Relaxed structures: PdSn with In on 2 of 12 Sn sites

The cell and atoms relaxed within their starting symmetry. The learned potential PET-MAD chose the sites of any additives.

The crystal (In2Pd12Sn10), relaxed in r2SCAN:
24
Lattice="7.3023 -0.0282 0.0541 2.0534 7.2585 0.0961 3.1952 2.7444 8.815" pbc="T T T"
Pd 4.103 2.156 0.221
Sn 1.516 2.466 1.072
Pd 6.779 0.685 1.318
Sn 3.19 5.896 1.433
Sn 6.225 7.067 1.649
Pd 7.901 5.005 1.789
In 5.784 3.282 1.975
Pd 3.159 3.585 2.84
Pd 4.143 7.911 3.177
Sn 8.832 8.217 4.11
Pd 6.742 6.469 4.304
Sn 8.384 4.38 4.42
Sn 4.138 5.579 4.554
Pd 5.806 3.514 4.679
Sn 3.744 1.795 4.839
Pd 8.459 2.044 5.776
Pd 9.358 6.411 6.126
Sn 6.759 6.692 7.015
Pd 4.654 4.998 7.19
In 6.337 2.892 7.295
Sn 9.369 4.065 7.517
Pd 5.78 9.266 7.628
Sn 11.009 7.522 7.904
Pd 8.442 7.798 8.752
